Relaxed surfaces of TaMo2B2 (P4/mbm)

Miller indices refer to the conventional cell with roughly a = 6.0 Å, c = 3.2 Å. A slab's termination, or an adsorbate's site, needn't be the most stable one. Unless it was free, the lattice is the bulk crystal's, which may come from another functional.

A (201) slab (16 B, 16 Mo and 8 Ta atoms), relaxed in RPBE:
40
Lattice="6.1414 0 0 0 8.8643 0 0 0 22.5192" pbc="T T F"
B 3.77 2.701 7.595
B 5.442 7.133 7.595
Mo 4.275 0.362 7.793
Mo 4.937 4.794 7.793
Ta 6.135 2.298 7.871
Ta 3.077 6.73 7.871
B 2.402 1.758 8.176
B 0.668 6.19 8.176
Mo 2.081 4.134 8.363
Mo 0.99 8.566 8.363
B 5.48 0.65 9.693
B 3.732 5.083 9.693
Mo 4.185 2.682 9.9
Mo 5.027 7.115 9.9
Ta 3.062 0.17 10.1
Ta 0.009 4.602 10.1
Mo 1.064 2.073 10.478
Mo 2.006 6.505 10.478
B 2.412 4.117 10.627
B 0.658 8.549 10.627
B 5.483 2.974 11.892
B 3.729 7.406 11.892
Mo 5.077 0.587 12.041
Mo 4.135 5.019 12.041
Ta 3.079 2.489 12.419
Ta 6.133 6.921 12.419
Mo 1.114 4.409 12.619
Mo 1.956 8.841 12.619
B 0.662 2.009 12.826
B 2.409 6.441 12.826
Mo 5.151 2.958 14.156
Mo 4.061 7.39 14.156
B 3.739 0.901 14.343
B 5.473 5.333 14.343
Ta 0.006 0.362 14.649
Ta 3.064 4.794 14.649
Mo 1.866 2.297 14.726
Mo 1.205 6.729 14.726
B 0.699 4.391 14.924
B 2.371 8.823 14.924

A (201) slab with C added as an adsorbate (16 B, 1 C, 16 Mo and 8 Ta atoms), relaxed in RPBE with the first 20 atoms held:
41
Lattice="6.1414 0 0 0 8.8643 0 0 0 22.5192" pbc="T T F"
B 3.77 2.701 6.345
B 5.442 7.133 6.345
Mo 4.275 0.362 6.543
Mo 4.937 4.794 6.543
Ta 6.135 2.298 6.621
Ta 3.077 6.73 6.621
B 2.402 1.758 6.926
B 0.668 6.19 6.926
Mo 2.081 4.134 7.113
Mo 0.99 8.566 7.113
B 5.48 0.65 8.443
B 3.732 5.083 8.443
Mo 4.185 2.682 8.65
Mo 5.027 7.115 8.65
Ta 3.062 0.17 8.85
Ta 0.009 4.602 8.85
Mo 1.064 2.073 9.228
Mo 2.006 6.505 9.228
B 2.412 4.117 9.377
B 0.658 8.549 9.377
B 5.494 2.971 10.626
B 3.725 7.384 10.635
Mo 5.095 0.597 10.803
Mo 4.131 5.022 10.783
Ta 3.071 2.505 11.163
Ta 6.136 6.936 11.186
Mo 1.101 4.41 11.357
Mo 1.987 8.832 11.408
B 0.678 1.989 11.591
B 2.389 6.431 11.572
B 3.77 0.958 12.795
Mo 5.215 3.004 12.874
Mo 4.045 7.308 12.909
B 5.467 5.317 13.078
Ta 3.068 4.768 13.404
Ta 6.047 0.342 13.543
Mo 1.822 2.326 13.493
Mo 1.209 6.701 13.481
B 0.713 4.393 13.68
B 2.466 8.821 13.87
C 3.989 0.247 14.226

A (201) slab with C added as an adsorbate (16 B, 1 C, 16 Mo and 8 Ta atoms), relaxed in RPBE with the first 20 atoms held:
41
Lattice="6.1414 0 0 0 8.8643 0 0 0 22.5192" pbc="T T F"
B 3.77 2.701 6.345
B 5.442 7.133 6.345
Mo 4.275 0.362 6.543
Mo 4.937 4.794 6.543
Ta 6.135 2.298 6.621
Ta 3.077 6.73 6.621
B 2.402 1.758 6.926
B 0.668 6.19 6.926
Mo 2.081 4.134 7.113
Mo 0.99 8.566 7.113
B 5.48 0.65 8.443
B 3.732 5.083 8.443
Mo 4.185 2.682 8.65
Mo 5.027 7.115 8.65
Ta 3.062 0.17 8.85
Ta 0.009 4.602 8.85
Mo 1.064 2.073 9.228
Mo 2.006 6.505 9.228
B 2.412 4.117 9.377
B 0.658 8.549 9.377
B 5.491 2.975 10.633
B 3.705 7.434 10.671
Mo 5.138 0.612 10.754
Mo 4.123 5.025 10.775
Ta 3.07 2.46 11.152
Ta 6.104 6.923 11.183
Mo 1.132 4.392 11.365
Mo 1.92 8.821 11.385
B 0.662 1.995 11.632
B 2.372 6.43 11.566
Mo 5.172 3.05 12.93
Mo 3.975 7.333 12.963
B 5.447 5.333 13.102
Ta 3.054 4.807 13.385
Ta 5.933 0.382 13.462
Mo 2.083 2.178 13.524
Mo 1.121 6.666 13.483
B 0.728 4.365 13.652
B 2.11 8.679 13.74
B 3.614 0.423 14.084
C 4.272 1.753 14.161

A (201) slab with C added as an adsorbate (16 B, 1 C, 16 Mo and 8 Ta atoms), relaxed in RPBE with the first 20 atoms held:
41
Lattice="6.1414 0 0 0 8.8643 0 0 0 22.5192" pbc="T T F"
B 3.77 2.701 6.345
B 5.442 7.133 6.345
Mo 4.275 0.362 6.543
Mo 4.937 4.794 6.543
Ta 6.135 2.298 6.621
Ta 3.077 6.73 6.621
B 2.402 1.758 6.926
B 0.668 6.19 6.926
Mo 2.081 4.134 7.113
Mo 0.99 8.566 7.113
B 5.48 0.65 8.443
B 3.732 5.083 8.443
Mo 4.185 2.682 8.65
Mo 5.027 7.115 8.65
Ta 3.062 0.17 8.85
Ta 0.009 4.602 8.85
Mo 1.064 2.073 9.228
Mo 2.006 6.505 9.228
B 2.412 4.117 9.377
B 0.658 8.549 9.377
B 5.495 2.973 10.639
B 3.731 7.395 10.632
Mo 5.074 0.598 10.776
Mo 4.134 5.016 10.78
Ta 3.082 2.491 11.166
Ta 0.002 6.926 11.182
Mo 1.122 4.414 11.374
Mo 1.969 8.831 11.384
B 0.668 2.002 11.586
B 2.417 6.431 11.579
Mo 5.175 2.991 12.895
Mo 4.114 7.343 12.861
B 3.756 0.908 12.982
B 5.512 5.332 13.103
Ta 6.107 0.381 13.433
Ta 3.091 4.775 13.413
Mo 1.875 2.31 13.487
Mo 1.258 6.726 13.561
B 0.731 4.379 13.686
B 2.508 8.831 13.767
C 1.383 8.508 14.725

A (201) slab with O added as an adsorbate (16 B, 16 Mo, 1 O and 8 Ta atoms), relaxed in RPBE with the first 20 atoms held:
41
Lattice="6.1414 0 0 0 8.8643 0 0 0 22.5192" pbc="T T F"
B 3.77 2.701 6.345
B 5.442 7.133 6.345
Mo 4.275 0.362 6.543
Mo 4.937 4.794 6.543
Ta 6.135 2.298 6.621
Ta 3.077 6.73 6.621
B 2.402 1.758 6.926
B 0.668 6.19 6.926
Mo 2.081 4.134 7.113
Mo 0.99 8.566 7.113
B 5.48 0.65 8.443
B 3.732 5.083 8.443
Mo 4.185 2.682 8.65
Mo 5.027 7.115 8.65
Ta 3.062 0.17 8.85
Ta 0.009 4.602 8.85
Mo 1.064 2.073 9.228
Mo 2.006 6.505 9.228
B 2.412 4.117 9.377
B 0.658 8.549 9.377
B 5.488 2.966 10.636
B 3.727 7.4 10.652
Mo 5.077 0.575 10.806
Mo 4.133 5.023 10.799
Ta 3.081 2.491 11.161
Ta 6.129 6.92 11.166
Mo 1.129 4.423 11.37
Mo 1.994 8.824 11.373
B 0.666 2.015 11.578
B 2.397 6.433 11.565
Mo 5.162 2.947 12.889
B 3.708 0.908 13.001
B 5.466 5.248 13.008
Mo 4.05 7.343 12.968
Ta 3.052 4.785 13.401
Ta 6.137 0.347 13.456
Mo 1.866 2.312 13.475
Mo 1.166 6.739 13.488
B 2.358 8.841 13.644
B 0.692 4.393 13.678
O 5.565 7.676 14.541

A (201) slab with O added as an adsorbate (16 B, 16 Mo, 1 O and 8 Ta atoms), relaxed in RPBE with the first 20 atoms held:
41
Lattice="6.1414 0 0 0 8.8643 0 0 0 22.5192" pbc="T T F"
B 3.77 2.701 6.345
B 5.442 7.133 6.345
Mo 4.275 0.362 6.543
Mo 4.937 4.794 6.543
Ta 6.135 2.298 6.621
Ta 3.077 6.73 6.621
B 2.402 1.758 6.926
B 0.668 6.19 6.926
Mo 2.081 4.134 7.113
Mo 0.99 8.566 7.113
B 5.48 0.65 8.443
B 3.732 5.083 8.443
Mo 4.185 2.682 8.65
Mo 5.027 7.115 8.65
Ta 3.062 0.17 8.85
Ta 0.009 4.602 8.85
Mo 1.064 2.073 9.228
Mo 2.006 6.505 9.228
B 2.412 4.117 9.377
B 0.658 8.549 9.377
B 5.486 2.978 10.64
B 3.72 7.405 10.643
Mo 5.079 0.59 10.782
Mo 4.134 5.028 10.787
Ta 3.076 2.497 11.175
Ta 6.122 6.92 11.161
Mo 1.118 4.403 11.4
Mo 1.953 8.83 11.356
B 0.665 1.998 11.58
B 2.4 6.437 11.585
Mo 5.12 2.946 12.879
Mo 4.04 7.39 12.911
B 3.72 0.896 13.065
B 5.421 5.372 13.12
Ta 6.131 0.379 13.401
Ta 3.061 4.814 13.431
Mo 1.874 2.233 13.507
Mo 1.162 6.806 13.46
B 0.608 4.423 13.738
B 2.354 8.83 13.661
O 1.588 4.033 14.725
